Relaxed structures from a DFT study of interstitial H near the interface of amorphous Al2O3 on amorphous In3GaZn2O8

They can include metastable forms and reference structures, such as a clean host or a free molecule. Learned potentials proposed many of the starting structures, and made any amorphous part.

A periodic cell (Al104Ga20HIn60O316Zn40, charge -1), relaxed in HSE06:
541
Lattice="11 11 0 -11 11 0 0 0 26.1985" pbc="T T T"
O -3.457 9.459 0.238
O 0.327 10.057 0.195
O 0.324 21.06 0.212
O 7.533 9.463 0.251
In -2.761 3.517 0.409
In -2.775 14.519 0.382
O -5.476 7.177 0.612
O 5.508 7.177 0.586
In 2.567 3.725 0.661
In 2.57 14.74 0.663
Zn -4.058 11.226 0.791
Zn 6.924 11.229 0.802
Zn -7.404 11.31 0.771
Zn 3.601 11.333 0.77
O -1.762 5.162 1.028
O -1.778 16.181 0.958
Ga -5.288 16.291 1.022
Ga -5.265 5.295 1.053
In 3.45 7.459 1.1
O 1.302 7.706 1.133
In -1.619 9.08 1.088
O -5.023 14.18 1.121
O 5.987 14.19 1.148
In 3.452 18.46 1.098
O 1.301 18.711 1.129
In -1.622 20.087 1.092
O 3.846 5.212 1.405
In 0.101 5.997 1.424
O 3.863 16.213 1.411
In 0.076 17.012 1.403
Zn 0.055 2.361 1.636
Zn 0.037 13.362 1.604
O -1.821 2.248 1.713
O 3.264 9.666 1.745
O -1.838 13.226 1.668
O -7.742 9.655 1.757
Zn 1.323 9.719 1.949
O -7.723 13.006 1.91
O 3.301 13.019 1.921
Zn -9.682 9.69 1.979
O 1.039 3.942 2.273
O 1.038 14.914 2.251
O -1.522 7.469 2.4
O -5.137 11.108 2.401
O 5.866 11.132 2.428
O -1.541 18.473 2.393
O -2.137 10.481 2.586
O 8.865 10.487 2.597
O -10.144 11.748 2.61
O 0.86 11.758 2.58
Zn -2.527 5.711 2.736
O -4.508 16.664 2.721
Zn -2.57 16.731 2.663
O -4.466 5.668 2.753
In -5.649 13.094 2.752
In 5.351 13.124 2.79
O -7.111 7.25 3.149
O 3.922 7.253 3.151
Zn 4.135 5.134 3.41
Zn 4.116 16.186 3.418
Ga -0.684 11.06 3.544
Ga -8.651 12.511 3.49
Ga 2.345 12.509 3.475
Zn -2.153 13.689 3.502
Zn -2.112 2.687 3.55
O 0.589 6.482 3.608
In -6.762 9.409 3.603
O 0.253 9.419 3.638
In 4.258 9.435 3.579
Ga 10.327 11.024 3.57
O 0.567 17.456 3.558
O 0.241 20.379 3.673
O -3.85 12.927 3.94
O -1.63 15.489 3.917
O -1.548 4.479 4.035
O 7.159 12.96 3.952
Ga -0.78 7.716 4.111
O -6.281 14.457 4.15
Ga -0.801 18.658 4.13
O -4.866 8.919 4.18
O 6.135 8.928 4.178
In -3.75 10.691 4.161
In 7.268 10.685 4.16
O 4.74 14.525 4.193
In 0.661 4.415 4.311
Zn 2.337 7.077 4.311
O -7.46 11.329 4.285
O 3.559 11.345 4.283
In 0.62 15.385 4.267
Zn 2.286 18.072 4.311
O -0.975 1.453 4.632
In -4.552 6.902 4.595
In 6.395 6.897 4.561
O -0.96 12.5 4.598
O 2.686 5.239 4.828
O 2.644 16.24 4.813
O 1.761 2.553 4.894
O 1.785 13.546 4.88
O -2.444 7.149 4.996
O -2.498 18.121 4.963
O -8.073 8.67 5.237
O 2.945 8.69 5.23
Zn 1.191 9.477 5.39
Zn 1.135 20.367 5.461
O 8.859 10.134 5.588
O -2.15 10.204 5.581
In -4.718 13.848 5.604
In 6.346 13.898 5.621
O -4.22 15.974 5.638
O -4.112 5.004 5.687
O -0.151 8.089 5.89
O -0.161 18.938 5.934
O -4.68 11.469 5.986
Zn 4.365 11.51 6.043
O 6.393 11.47 6.003
In -2.113 15.979 5.965
In -2.011 4.971 6.073
Zn -6.692 11.486 6.057
In 3.169 14.845 6.152
O -0.028 15.787 6.151
In 3.08 3.873 6.252
O 0.145 4.861 6.29
O -5.83 6.935 6.263
O 5.167 6.969 6.274
Zn 1.151 1.554 6.533
In 9.153 12.014 6.505
In -1.801 12.088 6.495
Zn 1.174 12.605 6.568
O -6.508 13.381 6.607
O 4.573 13.385 6.611
O -2.917 13.94 6.733
O -2.865 2.945 6.756
In -2.098 8.426 6.829
In -2.121 19.361 6.835
O -9.901 10.622 6.878
O 1.146 10.664 6.855
Zn 0.386 6.583 7.08
In -7.126 8.225 7.142
In 3.894 8.279 7.136
Zn -5.121 5.479 7.319
Zn -5.179 16.466 7.29
Zn 0.304 17.345 7.284
O -0.41 2.033 7.497
O -1.629 6.419 7.638
O -6.689 10.264 7.606
O 4.319 10.306 7.605
O -0.376 13.048 7.564
O -1.803 17.374 7.593
O 2.175 13.854 7.707
O 2.115 2.779 7.769
O 1.788 7.787 7.875
O 1.823 18.784 7.891
O -3.802 8.74 7.959
O 7.187 8.755 7.998
In -4.555 10.75 7.997
In 6.441 10.76 8.028
O 4.121 4.71 8.066
O 4.209 15.71 8.085
Ga 0.937 9.495 8.228
Ga 0.937 20.444 8.257
O 8.37 11.548 8.418
O -2.634 11.556 8.379
H 0.595 16.272 8.64
In -6.994 13.517 8.705
In 4.021 13.569 8.704
O -0.814 9.159 8.783
In -3.237 13.769 8.84
O -0.81 20.109 8.827
O -4.144 4.828 8.918
O -5.048 12.703 8.918
O 5.971 12.722 8.929
In 7.792 13.779 8.855
O -4.255 15.82 8.906
In 0.385 14.371 8.968
In 0.37 2.988 9.116
O -6.578 8 9.231
O 4.348 8.056 9.238
Zn -2.442 16.602 9.237
Zn -2.341 5.601 9.254
O -1.551 3.839 9.721
O -1.661 14.87 9.724
Zn 2.273 7.536 9.822
O 1.803 9.732 9.837
Zn 2.227 18.468 9.822
In -4.431 8.144 9.861
In 6.551 8.159 9.893
O -9.165 9.652 9.862
In -7.034 10.069 9.853
In 3.937 10.125 9.881
In 4.802 5.209 10.032
O -7.696 12.038 9.986
O 3.3 12.093 9.979
In 4.82 16.224 10.05
O -4.925 10.167 10.167
O 6.056 10.183 10.198
In -1.689 11.146 10.168
In 9.279 11.082 10.204
Ga -0.855 8.09 10.343
O -0.108 1.3 10.353
O 1.792 3.775 10.396
O -2.49 7.207 10.408
O -0.182 12.491 10.373
O 1.854 14.731 10.435
O -2.509 18.194 10.425
Ga -0.859 19.053 10.392
O 0.524 6.95 10.64
Zn 1.48 11.62 10.568
Zn -9.447 11.44 10.675
O -6.404 14.262 10.708
O 4.65 14.274 10.733
O 0.544 18 10.808
Zn -5.043 12.638 10.929
O -3.047 12.669 10.891
Zn 5.967 12.672 10.935
O 7.98 12.683 10.896
O 3.194 6.321 11.046
O -4.986 6.514 11.147
O 5.99 6.512 11.133
O 3.211 17.316 11.053
O -1.163 9.548 11.515
Ga -8.03 13.829 11.571
Ga 3.014 13.799 11.589
O -1.192 20.526 11.552
In 1.398 5.346 11.844
In -1.71 13.957 11.791
In -1.78 2.977 11.884
In 1.434 16.31 11.865
O -7.28 9.534 12.026
O 3.723 9.528 12.018
Zn -3.147 6.419 12.155
Zn -3.132 17.378 12.158
In -6.524 7.487 12.287
In 4.471 7.48 12.289
O 2.119 12.327 12.308
O -8.893 12.364 12.312
O -0.159 4.007 12.443
O -0.161 15.04 12.454
O -3.032 4.557 12.639
O -3.014 15.526 12.635
O 6.215 8.549 12.723
O -4.788 8.553 12.734
O -5.658 12.225 12.7
O 5.354 12.227 12.701
O 2.89 4.153 12.848
Zn -5.493 10.338 12.802
Zn 5.52 10.338 12.785
O 2.922 15.124 12.871
O -0.966 1.426 13.322
Ga -1.087 8.994 13.295
O -0.96 12.428 13.319
Ga -1.089 19.962 13.324
O -2.311 7.607 13.503
O -2.318 18.579 13.525
Ga 0.854 1.462 13.609
Ga 0.861 12.455 13.597
O 0.613 8.407 13.748
In -8.545 9.434 13.663
In 2.457 9.463 13.652
O 0.61 19.395 13.79
O 0.864 5.696 14.001
O 3.4 7.533 14.007
O 3.413 18.526 14.016
O 0.902 16.666 14.058
Al -0.042 4.231 14.167
Ga -5.094 13.032 14.22
Ga 5.909 13.039 14.222
Al -0.043 15.222 14.179
Al -3.477 4.213 14.308
O -5.32 14.879 14.252
O 5.691 14.884 14.274
Al -3.475 15.195 14.296
Zn 3.855 4.48 14.375
Zn 3.86 15.482 14.399
O -3.299 13.408 14.512
O 7.716 13.415 14.476
In -3.878 8.524 14.599
In 7.115 8.516 14.596
O -9.638 10.969 14.564
O 1.356 10.969 14.574
O -4.647 10.468 14.692
O 6.354 10.464 14.688
O 0.947 2.901 14.751
O -1.582 9.946 14.827
O 9.415 9.941 14.838
O 0.948 13.886 14.751
Al 0.739 7.107 14.95
Al 0.739 18.088 14.981
O -1.541 4.487 15.082
O -1.534 15.471 15.11
In -1.839 12.092 15.214
In 9.153 12.085 15.219
O -3.713 5.695 15.382
O -3.717 16.678 15.379
O -7.941 9.382 15.734
O 3.057 9.38 15.73
O 4.047 5.771 15.912
O -0.801 7.264 15.868
Al -7.364 7.634 15.86
Al 3.63 7.633 15.85
O 5.617 7.677 15.949
O -5.752 12.573 15.946
O 5.256 12.576 15.946
O 4.05 16.774 15.925
O -0.805 18.256 15.889
Al -2.027 5.975 15.975
O -5.378 7.681 15.955
Al -2.034 16.967 15.979
O 1.914 6.878 16.214
O 1.921 17.89 16.242
O 3.011 3.533 16.298
Al -1.239 8.974 16.303
Al -9.179 10.534 16.266
Al 1.823 10.533 16.27
Al -4.842 11.072 16.308
Al 6.154 11.066 16.305
O 3.017 14.532 16.3
Al -1.243 19.968 16.314
Al -5.233 5.86 16.408
Al 5.764 5.854 16.401
Al 1.227 2.653 16.511
Al 1.23 13.648 16.509
O -2.925 8.481 16.626
O 8.068 8.481 16.627
O -0.61 2.073 16.693
Al 2.379 5.199 16.706
O -0.604 13.068 16.7
Al 2.377 16.198 16.707
O -3.16 11.409 16.799
O 7.834 11.414 16.798
O 0.283 9.731 16.939
O -8.95 12.15 16.889
O 2.059 12.149 16.892
O 0.283 20.733 16.938
O 0.65 4.326 17.05
Al -6.46 13.873 16.964
Al 4.545 13.874 16.968
O 0.656 15.323 17.05
O -5.272 15.188 17.239
O 5.735 15.19 17.24
Al -1.221 3.598 17.382
O -5.504 9.855 17.402
O 5.492 9.851 17.4
Al -1.221 14.601 17.369
Al -4.468 8.283 17.494
Al 6.527 8.279 17.493
O -2.106 5.182 17.56
O -2.11 16.184 17.571
O -2.958 13.906 17.823
O 8.043 13.906 17.829
O -7.152 7.762 17.873
O 3.84 7.759 17.869
O -4.382 6.419 17.974
O -4.389 17.418 17.969
Al -3.735 4.475 18.122
Al -3.74 15.471 18.119
O -8.417 10.275 18.224
O 2.582 10.272 18.227
Al -6.924 9.417 18.338
Al 4.075 9.413 18.34
Al -3.085 12.252 18.343
Al 7.911 12.251 18.346
O 2.535 5.321 18.459
O -6.803 13.047 18.461
O 4.203 13.046 18.465
O 2.538 16.317 18.461
Al 0.824 9.641 18.676
Al -8.464 12.15 18.715
Al 2.54 12.151 18.718
Al 0.825 20.641 18.674
O 1.424 2.592 18.814
O 1.428 13.59 18.817
Al 2.689 17.98 18.948
Al 2.69 6.981 18.955
Al 1.085 4.392 19.079
Al 1.087 15.39 19.076
O -0.802 3.517 19.181
O 1.312 8.022 19.167
O -4.201 8.562 19.249
O 6.796 8.56 19.249
O -4.538 11.64 19.162
O 6.462 11.636 19.165
O -0.801 14.518 19.174
O 1.313 19.024 19.167
O -0.859 9.119 19.279
O -0.86 20.119 19.273
O -1.68 11.915 19.369
O 9.32 11.912 19.367
O 0.029 16.783 19.448
Al -0.121 1.875 19.536
O 0.026 5.782 19.45
Al -0.12 12.877 19.533
O -10.229 11.227 19.564
O 0.77 11.227 19.565
Al -3.807 6.834 19.698
Al -3.809 17.831 19.695
O -3.519 4.772 19.877
Al -1.581 5.067 19.945
Al -0.355 7.465 19.911
O -3.525 15.773 19.874
Al -1.581 16.068 19.931
Al -0.355 18.465 19.908
O -2.095 6.836 20.034
Al -5.936 12.577 19.969
Al 5.066 12.576 19.975
O -2.095 17.836 20.026
O -6.493 9.397 20.134
O 4.507 9.395 20.136
Al -4.645 10.027 20.278
Al 6.355 10.025 20.282
Al -1.535 10.385 20.26
Al 9.465 10.383 20.259
O -7.667 11.916 20.403
O 3.336 11.914 20.406
O 3.408 17.81 20.55
O 3.407 6.81 20.556
O 1.808 4.343 20.911
O -5.092 6.425 20.877
O 5.906 6.425 20.876
O 1.812 15.342 20.907
O -5.111 13.87 20.971
O 5.893 13.871 20.976
O -3.05 10.238 21.054
O 7.951 10.238 21.056
O 0.422 1.925 21.277
Al -6.202 7.803 21.289
Al 4.801 7.802 21.297
O 0.423 12.927 21.277
Al -4.887 15.669 21.322
Al 6.114 15.671 21.328
O -5.452 11.403 21.376
O 5.552 11.404 21.383
O 2.053 9.852 21.549
Al -7.229 10.518 21.471
Al 3.769 10.514 21.476
Al -10.069 11.212 21.466
Al 0.929 11.215 21.468
O -1.184 4.66 21.626
Al 2.915 5.526 21.649
O 0.125 7.456 21.624
O -8.942 9.85 21.551
O -1.188 15.663 21.617
Al 2.916 16.527 21.645
O 0.123 18.459 21.622
O -0.615 10.432 21.741
O 10.387 10.43 21.739
O -4.866 8.828 21.955
O 6.137 8.83 21.958
Al 1.341 3.124 22.092
Al 1.343 14.127 22.09
O 4.328 4.597 22.214
O 4.332 15.603 22.217
Al -4.516 12.709 22.302
Al 6.488 12.715 22.309
Al 1.67 8.18 22.389
Al 1.67 19.178 22.39
Al 0.079 5.779 22.517
Al 0.076 16.78 22.512
O -7.407 8.283 22.583
O 3.591 8.298 22.582
Al -3.48 9.606 22.64
Al 7.523 9.61 22.644
O -2.859 13.318 22.685
O 8.145 13.323 22.699
O -3.847 4.877 22.839
O 1.852 6.328 22.807
O -3.848 15.876 22.83
O 1.85 17.327 22.801
Al -2.196 4.139 22.988
O -8.275 13.431 23.012
O 2.729 13.443 23.016
Al -2.201 15.133 22.972
O 0.602 4.065 23.341
O -7.047 10.934 23.28
O 3.955 10.944 23.283
O 0.598 15.07 23.334
Al -0.597 10.002 23.427
O -10.013 11.433 23.431
O 0.995 11.437 23.43
Al -0.589 21.011 23.429
O -2.069 8.911 23.457
O -4.008 11.1 23.547
Al -6.89 14.412 23.514
Al 4.115 14.421 23.521
O -2.064 19.92 23.461
O 6.998 11.107 23.555
O -1.238 5.904 23.745
O -5.45 13.397 23.682
O 5.556 13.405 23.691
O -1.236 16.908 23.743
O 0.703 8.821 23.856
Al -8.379 11.869 23.875
Al 2.625 11.881 23.878
O 0.706 19.823 23.859
O -6.042 6.441 24.097
O 4.963 6.459 24.064
Al -4.496 5.769 24.245
Al -6.904 7.91 24.213
Al 4.096 7.922 24.212
Al -2.467 12.537 24.25
Al -4.496 16.779 24.23
Al -5.619 10.806 24.329
Al 5.383 10.82 24.333
Al 8.529 12.534 24.261
Al -1.808 7.394 24.407
Al -1.805 18.397 24.407
O -1.198 11.328 24.55
O -1.677 3.37 24.609
O 9.803 11.332 24.561
O -1.681 14.366 24.59
O -3.497 7.124 24.838
O -5.658 9.104 24.805
O 5.34 9.118 24.805
O -3.499 18.135 24.829
Al 0.058 3.818 24.977
Al 0.052 14.829 24.969
O 2.771 8.052 25.345
Al 0.51 11.588 25.34
O -7.025 14.379 25.296
O 3.982 14.387 25.305
O 2.773 19.053 25.346
Al 0.509 0.585 25.356
O -8.674 11.594 25.547
O 2.329 11.606 25.549
O -4.433 4.625 25.593
Al 0.97 8.408 25.619
O -3.571 12.792 25.625
O 7.437 12.797 25.646
Al -5.35 13.565 25.581
Al 5.661 13.586 25.596
O -4.445 15.636 25.577
Al 0.971 19.415 25.622
O -0.789 7.782 25.781
Al -4.503 8.217 25.819
Al 6.495 8.224 25.813
O -5.842 11.752 25.815
O 5.167 11.764 25.823
O 0.426 13.303 25.841
O -0.79 18.788 25.783
O 0.432 2.3 25.865
O 1.001 4.914 25.983
O 1 15.92 25.979
